Relaxed crystal structures

CaLaCrMoO6 (Pc), relaxed in r2SCAN+U:
{"group": "Pc", "cell": {"a": 5.518, "b": 5.595, "c": 9.573, "beta": 125.93}, "sites": [["Ca", "2a", 0, 0.2031, 0], ["La", "2a", 0.4812, 0.286, 0.5042], ["Cr", "2a", 0.7375, 0.2502, 0.2511], ["Mo", "2a", 0.2393, 0.2497, 0.7524], ["O", "2a", 0.0643, 0.0364, 0.2905], ["O", "2a", 0.402, 0.4585, 0.2086], ["O", "2a", 0.4889, 0.0307, 0.7067], ["O", "2a", 0.5761, 0.2661, 1.0029], ["O", "2a", 0.9111, 0.2274, 0.4996], ["O", "2a", 0.9853, 0.4639, 0.7997]]}
